Sn2PbP2 (P-4m2)

Sn2PbP2 was built from Mg2PbP2 (P-4m2; itself a randomly generated crystal) by replacing Mg by Sn.

Our DFT code relaxed the cell in PBE, with our DFT code's soft PAW datasets, plane waves to 420 eV, Gaussian smearing of 0.1 eV. A copy was also relaxed with the machine-learned potential PET-MAD-S 1.6 and vdW-DF-cx (VASP).

Computing times, on virtual CPUs of a shared Intel Xeon (Granite Rapids) server
Method | k-points | One run
PBE (our DFT code) | 9×9×5 | 59 s on 1 CPU
vdW-DF-cx (VASP) | 9×9×5 | not given
SCAN (VASP) | 9×9×5 | not given
PET-MAD-S 1.6 | n/a | under 1 s on 1 CPU
One run is the wall time to compute the 5-atom cell from scratch, at fixed geometry with those k-points, plus any analysis of its bands, orbitals and charges, which differs between methods.

A machine-learned potential finds that this structure, once disturbed, distorts and gains at least 82 meV per atom. The density of states is a broadened average over interpolated bands, and can be 20% or more from the value at the Fermi level itself. The formation energy's elemental references include orthorhombic P.

Formation energy (eV/atom): PBE gives 0.107, PET-MAD-S 1.6 gives 0.144, vdW-DF-cx gives 0.075
Volume per atom (Å³): PBE gives 25.52, PET-MAD-S 1.6 gives 25.16, vdW-DF-cx gives 24.58
Density of states at E_F (states/eV per atom): PBE gives 0.49, vdW-DF-cx gives 0.49
Highest phonon at Γ (cm⁻¹): PBE gives 181, PET-MAD-S 1.6 gives 205

It has no band gap in PBE, and the states at the Fermi level are mainly P p, Pb p and Sn p. With 12×12×6 k-points in place of 9×9×5, PBE gives a density of states at E_F of 0.54 states/eV per atom.

At 0 K, PBE finds a vibration that is very soft or unstable. In PBE it is unstable against its elements.

The crystal is tetragonal (P-4m2). Its primitive cell in POSCAR format:
Sn2PbP2
1.0
3.9983 0 0
0 3.9983 0
0 0 7.9809
Sn P Pb
2 2 1
Direct
0 0.5 0.1548
0.5 0 0.8452
0.5 0 0.1891
0 0.5 0.8109
0 0 0.5